Relaxed structures from a DFT study of Al(C2H5)3 adsorbed on Al-terminated γ-TiAl(110)

They can include metastable forms and reference structures, such as a clean host or a free molecule. Learned potentials proposed many of the starting structures, and made any amorphous part.

A slab (Al49C6H15Ti36), relaxed in rev-vdW-DF2 with the first 48 atoms held:
106
Lattice="12.1905 0 0 -4.0635 11.2331 0 0 0 27.5" pbc="T T F"
Al 0 1.404 6
Al 4.064 1.404 6
Al 8.127 1.404 6
Al 0 4.212 6
Al 4.064 4.212 6
Al 8.127 4.212 6
Al 0 7.021 6
Al 4.064 7.021 6
Al 8.127 7.021 6
Al 0 9.829 6
Al 4.064 9.829 6
Al 8.127 9.829 6
Ti 2.032 0 7.404
Ti 6.095 0 7.404
Ti 10.159 0 7.404
Ti 2.032 2.808 7.404
Ti 6.095 2.808 7.404
Ti 10.159 2.808 7.404
Ti -2.032 5.617 7.404
Ti 2.032 5.617 7.404
Ti 6.095 5.617 7.404
Ti -2.032 8.425 7.404
Ti 2.032 8.425 7.404
Ti 6.095 8.425 7.404
Al 0 1.404 8.808
Al 4.064 1.404 8.808
Al 8.127 1.404 8.808
Al 0 4.212 8.808
Al 4.064 4.212 8.808
Al 8.127 4.212 8.808
Al 0 7.021 8.808
Al 4.064 7.021 8.808
Al 8.127 7.021 8.808
Al 0 9.829 8.808
Al 4.064 9.829 8.808
Al 8.127 9.829 8.808
Ti 2.032 0 10.212
Ti 6.095 0 10.212
Ti 10.159 0 10.212
Ti 2.032 2.808 10.212
Ti 6.095 2.808 10.212
Ti 10.159 2.808 10.212
Ti -2.032 5.617 10.212
Ti 2.032 5.617 10.212
Ti 6.095 5.617 10.212
Ti -2.032 8.425 10.212
Ti 2.032 8.425 10.212
Ti 6.095 8.425 10.212
Al 0.005 1.408 11.621
Al 4.061 1.396 11.635
Al 8.127 1.399 11.633
Al 0.003 4.223 11.634
Al 4.066 4.217 11.634
Al 8.125 4.207 11.62
Al -0.011 7.032 11.649
Al 4.07 7.02 11.639
Al 8.134 7.027 11.642
Al -0.013 9.818 11.644
Al 4.07 9.828 11.637
Al 8.134 9.824 11.642
Ti 10.176 0.001 13.046
Ti 2.045 2.813 13.033
Ti 6.081 2.801 13.035
Ti 10.163 2.811 13.023
Ti 10.145 5.621 13.04
Ti 2.031 5.63 13.058
Ti 6.118 5.616 13.054
Ti 2.057 8.424 13.068
Ti 6.107 8.423 13.052
Ti -2.041 11.228 13.056
Ti 2.03 11.219 13.052
Ti -2.1 8.429 13.16
Al 0 1.443 14.319
Al 8.122 4.171 14.315
Al 4.062 1.399 14.361
Al 8.134 1.398 14.352
Al 0 4.22 14.354
Al 4.071 4.217 14.36
Al -0.011 7.021 14.367
Al 4.095 7.02 14.382
Al -0.006 9.825 14.359
Al 4.091 9.832 14.382
Al 8.087 6.97 14.517
Al 8.07 9.883 14.515
Al -2.656 8.449 16.148
H 7.185 10.354 16.427
H 9.688 5.108 16.505
H 7.298 6.457 16.49
H 1.368 0.552 16.645
H 0.595 9.322 16.726
C 8.303 6.796 16.822
C 8.177 10.023 16.804
C 9.112 5.585 17.315
C 0.786 -0.001 17.403
H -0.786 7.414 17.535
H -0.464 10.497 17.533
C -1.23 8.427 17.551
H 7.854 9.347 17.616
C -0.101 9.46 17.577
H 8.017 7.423 17.687
H 8.466 4.811 17.759
H 0.09 0.715 17.869
H 9.839 5.885 18.084
H -2.566 10.914 18.178
H -1.798 8.477 18.502
H 0.527 9.368 18.48

A slab (Al49C6H15Ti36), relaxed in rev-vdW-DF2 with the first 48 atoms held:
106
Lattice="12.1905 0 0 -4.0635 11.2331 0 0 0 27.5" pbc="T T F"
Al 0 1.404 6
Al 4.064 1.404 6
Al 8.127 1.404 6
Al 0 4.212 6
Al 4.064 4.212 6
Al 8.127 4.212 6
Al 0 7.021 6
Al 4.064 7.021 6
Al 8.127 7.021 6
Al 0 9.829 6
Al 4.064 9.829 6
Al 8.127 9.829 6
Ti 2.032 0 7.404
Ti 6.095 0 7.404
Ti 10.159 0 7.404
Ti 2.032 2.808 7.404
Ti 6.095 2.808 7.404
Ti 10.159 2.808 7.404
Ti -2.032 5.617 7.404
Ti 2.032 5.617 7.404
Ti 6.095 5.617 7.404
Ti -2.032 8.425 7.404
Ti 2.032 8.425 7.404
Ti 6.095 8.425 7.404
Al 0 1.404 8.808
Al 4.064 1.404 8.808
Al 8.127 1.404 8.808
Al 0 4.212 8.808
Al 4.064 4.212 8.808
Al 8.127 4.212 8.808
Al 0 7.021 8.808
Al 4.064 7.021 8.808
Al 8.127 7.021 8.808
Al 0 9.829 8.808
Al 4.064 9.829 8.808
Al 8.127 9.829 8.808
Ti 2.032 0 10.212
Ti 6.095 0 10.212
Ti 10.159 0 10.212
Ti 2.032 2.808 10.212
Ti 6.095 2.808 10.212
Ti 10.159 2.808 10.212
Ti -2.032 5.617 10.212
Ti 2.032 5.617 10.212
Ti 6.095 5.617 10.212
Ti -2.032 8.425 10.212
Ti 2.032 8.425 10.212
Ti 6.095 8.425 10.212
Al 4.066 1.425 11.614
Al -0.009 4.2 11.625
Al 4.068 4.218 11.631
Al 8.132 4.21 11.627
Al -0.002 7.005 11.616
Al 4.067 7.027 11.636
Al 8.125 7.027 11.634
Al 0.001 9.824 11.604
Al 4.066 9.833 11.632
Al 8.124 9.833 11.633
Al -0.009 1.394 11.672
Al 8.132 1.395 11.674
Ti 2.092 0.007 12.997
Ti 6.033 0.005 13.007
Ti 2.03 2.809 13.038
Ti 6.104 2.818 13.041
Ti 2.025 5.608 13.031
Ti 6.097 5.639 13.048
Ti 10.164 5.595 13.024
Ti -1.986 8.409 13.015
Ti 1.986 8.408 13.017
Ti 10.153 2.779 13.106
Ti 6.094 8.449 13.071
Ti 6.095 11.221 13.117
Al -0.014 4.226 14.335
Al 8.137 4.242 14.337
Al -0.001 7.006 14.348
Al 8.158 7.033 14.347
Al 3.93 9.794 14.312
Al 8.263 9.79 14.319
Al 4.066 1.418 14.368
Al 4.064 4.214 14.36
Al 4.035 7.025 14.352
Al -0.002 9.831 14.352
Al 0.134 1.385 14.716
Al 8.011 1.386 14.712
Al 6.097 10.773 15.66
C 0.473 1.532 16.715
C 7.653 1.571 16.707
H 2.306 0.349 16.839
H 6.56 1.727 16.761
H 0.985 2.505 16.835
H 8.118 3.696 16.98
H 7.84 0.614 17.224
C 1.326 0.427 17.341
H -0.487 1.639 17.251
H 9.48 2.626 17.335
H -3.211 10.666 17.251
C 8.384 2.713 17.416
H 6.693 9.23 17.536
H 4.976 9.584 17.541
C 5.971 10.068 17.522
H 1.519 0.6 18.413
H 8.133 2.774 18.489
H 11.217 0.134 18.836
H 9.492 0.534 18.802
C 6.146 10.935 18.773
H 5.99 10.34 19.688

A slab (Al49C6H15Ti36), relaxed in rev-vdW-DF2 with the first 48 atoms held:
106
Lattice="12.1905 0 0 -4.0635 11.2331 0 0 0 27.5" pbc="T T F"
Al 0 1.404 6
Al 4.064 1.404 6
Al 8.127 1.404 6
Al 0 4.212 6
Al 4.064 4.212 6
Al 8.127 4.212 6
Al 0 7.021 6
Al 4.064 7.021 6
Al 8.127 7.021 6
Al 0 9.829 6
Al 4.064 9.829 6
Al 8.127 9.829 6
Ti 2.032 0 7.404
Ti 6.095 0 7.404
Ti 10.159 0 7.404
Ti 2.032 2.808 7.404
Ti 6.095 2.808 7.404
Ti 10.159 2.808 7.404
Ti -2.032 5.617 7.404
Ti 2.032 5.617 7.404
Ti 6.095 5.617 7.404
Ti -2.032 8.425 7.404
Ti 2.032 8.425 7.404
Ti 6.095 8.425 7.404
Al 0 1.404 8.808
Al 4.064 1.404 8.808
Al 8.127 1.404 8.808
Al 0 4.212 8.808
Al 4.064 4.212 8.808
Al 8.127 4.212 8.808
Al 0 7.021 8.808
Al 4.064 7.021 8.808
Al 8.127 7.021 8.808
Al 0 9.829 8.808
Al 4.064 9.829 8.808
Al 8.127 9.829 8.808
Ti 2.032 0 10.212
Ti 6.095 0 10.212
Ti 10.159 0 10.212
Ti 2.032 2.808 10.212
Ti 6.095 2.808 10.212
Ti 10.159 2.808 10.212
Ti -2.032 5.617 10.212
Ti 2.032 5.617 10.212
Ti 6.095 5.617 10.212
Ti -2.032 8.425 10.212
Ti 2.032 8.425 10.212
Ti 6.095 8.425 10.212
Al -0.003 1.407 11.623
Al 4.065 1.395 11.64
Al 8.13 1.399 11.633
Al 0 4.216 11.633
Al 4.062 4.209 11.627
Al 8.126 4.213 11.634
Al -0.001 7.026 11.637
Al 4.069 7.032 11.636
Al 8.123 7.024 11.635
Al -0.002 9.833 11.646
Al 4.075 9.822 11.643
Al 8.118 9.823 11.645
Ti 2.036 2.805 13.034
Ti 6.093 2.801 13.043
Ti 10.154 2.81 13.035
Ti -2.029 5.621 13.048
Ti 2.035 5.623 13.043
Ti 6.088 5.614 13.024
Ti -2.043 8.43 13.057
Ti 2.027 8.435 13.065
Ti 6.119 8.434 13.121
Ti -2.068 11.228 13.061
Ti 2.062 11.22 13.076
Ti 6.104 11.225 13.058
Al -0.001 1.435 14.331
Al 4.054 4.204 14.341
Al 4.056 7.016 14.348
Al 4.057 1.391 14.362
Al 8.136 1.413 14.36
Al 0.003 4.217 14.354
Al 8.122 4.216 14.356
Al -0.004 7.027 14.372
Al 8.127 7.004 14.361
Al -0.018 9.835 14.384
Al 4.074 9.813 14.428
Al 8.168 9.852 14.557
Al 6.268 8.91 16.182
H -3.007 9.981 16.41
H 5.491 5.597 16.476
H 3.805 10.072 16.615
H 11.581 0.876 16.773
C 8.133 9.988 16.779
H 5.145 11.135 16.965
H 7.567 6.828 17.085
C 4.828 10.081 17.06
C 6.582 7.279 17.329
C 5.531 6.175 17.415
C 11.942 0.099 17.474
H 8.197 9.179 17.528
H 4.517 6.575 17.591
H 0.662 0.495 17.951
H 5.737 5.451 18.222
H 11.171 0.011 18.252
H 6.726 7.722 18.335
C 4.63 9.707 18.542
H 4.244 8.683 18.652
H 3.918 10.384 19.043
H 5.576 9.753 19.103

A slab (Al49C6H15Ti36), relaxed in rev-vdW-DF2 with the first 48 atoms held:
106
Lattice="12.1905 0 0 -4.0635 11.2331 0 0 0 27.5" pbc="T T F"
Al 0 1.404 6
Al 4.064 1.404 6
Al 8.127 1.404 6
Al 0 4.212 6
Al 4.064 4.212 6
Al 8.127 4.212 6
Al 0 7.021 6
Al 4.064 7.021 6
Al 8.127 7.021 6
Al 0 9.829 6
Al 4.064 9.829 6
Al 8.127 9.829 6
Ti 2.032 0 7.404
Ti 6.095 0 7.404
Ti 10.159 0 7.404
Ti 2.032 2.808 7.404
Ti 6.095 2.808 7.404
Ti 10.159 2.808 7.404
Ti -2.032 5.617 7.404
Ti 2.032 5.617 7.404
Ti 6.095 5.617 7.404
Ti -2.032 8.425 7.404
Ti 2.032 8.425 7.404
Ti 6.095 8.425 7.404
Al 0 1.404 8.808
Al 4.064 1.404 8.808
Al 8.127 1.404 8.808
Al 0 4.212 8.808
Al 4.064 4.212 8.808
Al 8.127 4.212 8.808
Al 0 7.021 8.808
Al 4.064 7.021 8.808
Al 8.127 7.021 8.808
Al 0 9.829 8.808
Al 4.064 9.829 8.808
Al 8.127 9.829 8.808
Ti 2.032 0 10.212
Ti 6.095 0 10.212
Ti 10.159 0 10.212
Ti 2.032 2.808 10.212
Ti 6.095 2.808 10.212
Ti 10.159 2.808 10.212
Ti -2.032 5.617 10.212
Ti 2.032 5.617 10.212
Ti 6.095 5.617 10.212
Ti -2.032 8.425 10.212
Ti 2.032 8.425 10.212
Ti 6.095 8.425 10.212
Al -0.002 1.408 11.622
Al 4.065 1.409 11.627
Al 8.126 1.385 11.635
Al -0.004 4.212 11.633
Al 4.071 4.234 11.636
Al 8.122 4.2 11.611
Al -0.012 7.014 11.626
Al 8.129 7.028 11.647
Al -0.008 9.833 11.627
Al 8.129 9.834 11.639
Al 4.075 7.034 11.65
Al 4.073 9.813 11.651
Ti 2.034 0.023 13.045
Ti 2.061 2.831 13.033
Ti 6.08 2.813 13.025
Ti 10.141 2.788 13.031
Ti 10.136 5.604 13.019
Ti -2.026 8.439 13.023
Ti 2.015 11.218 13.046
Ti 2.018 5.635 13.06
Ti 6.131 5.639 13.06
Ti 1.961 8.417 13.06
Ti 6.195 8.432 13.141
Ti 6.102 11.202 13.078
Al 0.023 1.452 14.305
Al -0.023 4.216 14.347
Al 8.113 4.165 14.311
Al 4.054 7.038 14.344
Al 4.064 1.413 14.359
Al 8.109 1.382 14.359
Al 4.08 4.241 14.363
Al -0.067 7.013 14.375
Al -0.04 9.833 14.377
Al 3.999 9.817 14.354
Al 8.274 9.907 14.533
Al 8.223 6.991 14.707
Al 6.299 8.892 15.803
H -3.225 10.318 16.616
H 11.347 0.973 16.69
H 9.66 6.274 16.672
C 8.596 6.573 16.679
C 7.887 10.093 16.75
H 7.905 4.491 16.827
H 4.832 7.382 17.177
C 11.257 0.091 17.349
C 7.75 5.471 17.321
H 6.668 5.675 17.256
H 8.558 7.482 17.301
C 5.233 8.386 17.425
H 4.34 9.04 17.441
H 7.929 9.288 17.504
H 6.111 11.169 17.492
H 11.686 0.367 18.326
H 8 5.313 18.385
C 5.874 8.354 18.817
H 6.742 7.679 18.856
H 6.219 9.351 19.132
H 5.161 8.006 19.581

A slab (Al49C6H15Ti36), relaxed in rev-vdW-DF2 with the first 48 atoms held:
106
Lattice="12.1905 0 0 -4.0635 11.2331 0 0 0 27.5" pbc="T T F"
Al 0 1.404 6
Al 4.064 1.404 6
Al 8.127 1.404 6
Al 0 4.212 6
Al 4.064 4.212 6
Al 8.127 4.212 6
Al 0 7.021 6
Al 4.064 7.021 6
Al 8.127 7.021 6
Al 0 9.829 6
Al 4.064 9.829 6
Al 8.127 9.829 6
Ti 2.032 0 7.404
Ti 6.095 0 7.404
Ti 10.159 0 7.404
Ti 2.032 2.808 7.404
Ti 6.095 2.808 7.404
Ti 10.159 2.808 7.404
Ti -2.032 5.617 7.404
Ti 2.032 5.617 7.404
Ti 6.095 5.617 7.404
Ti -2.032 8.425 7.404
Ti 2.032 8.425 7.404
Ti 6.095 8.425 7.404
Al 0 1.404 8.808
Al 4.064 1.404 8.808
Al 8.127 1.404 8.808
Al 0 4.212 8.808
Al 4.064 4.212 8.808
Al 8.127 4.212 8.808
Al 0 7.021 8.808
Al 4.064 7.021 8.808
Al 8.127 7.021 8.808
Al 0 9.829 8.808
Al 4.064 9.829 8.808
Al 8.127 9.829 8.808
Ti 2.032 0 10.212
Ti 6.095 0 10.212
Ti 10.159 0 10.212
Ti 2.032 2.808 10.212
Ti 6.095 2.808 10.212
Ti 10.159 2.808 10.212
Ti -2.032 5.617 10.212
Ti 2.032 5.617 10.212
Ti 6.095 5.617 10.212
Ti -2.032 8.425 10.212
Ti 2.032 8.425 10.212
Ti 6.095 8.425 10.212
Al 0 1.415 11.643
Al 4.066 1.408 11.633
Al 8.124 1.403 11.626
Al -0.002 4.207 11.648
Al 4.074 4.219 11.641
Al 8.119 4.217 11.644
Al -0.002 7.015 11.637
Al 4.066 7.012 11.636
Al 8.127 7.018 11.629
Al -0.001 9.828 11.634
Al 4.061 9.827 11.633
Al 8.131 9.835 11.632
Ti 2.032 0.01 13.046
Ti 10.163 0.004 13.039
Ti -2.027 8.425 13.043
Ti 2.024 8.417 13.046
Ti 6.098 8.428 13.016
Ti 2.026 11.232 13.035
Ti 2.066 2.821 13.079
Ti 6.105 2.817 13.055
Ti 10.114 2.818 13.072
Ti 2.029 5.606 13.064
Ti 6.114 5.605 13.1
Ti 10.148 5.609 13.058
Al 8.123 1.377 14.342
Al 4.061 7.029 14.348
Al 8.138 7.036 14.336
Al -0.007 1.417 14.365
Al 4.075 1.394 14.358
Al -0.015 4.206 14.385
Al 4.068 4.229 14.433
Al -0.007 7.013 14.37
Al 0 9.828 14.36
Al 4.065 9.82 14.352
Al 8.127 9.833 14.355
Al 8.151 4.206 14.562
Al 6.184 5.121 16.154
H 6.377 7.726 16.412
H 9.101 4.249 16.465
H 3.764 3.827 16.597
H 7.584 1.983 16.793
C 8.046 4.142 16.805
H 5.164 2.844 16.941
C 4.792 3.881 17.027
C 6.146 6.905 17.113
H 5.073 7.052 17.359
C 7.887 2.781 17.496
H 8.027 4.95 17.561
H 8.823 2.451 17.973
H 8.07 7.06 18.154
H 7.111 2.813 18.273
C 6.991 7.081 18.383
C 4.592 4.272 18.504
H 4.157 5.277 18.601
H 6.795 8.047 18.878
H 3.92 3.57 19.025
H 5.545 4.281 19.056
H 6.802 6.295 19.131
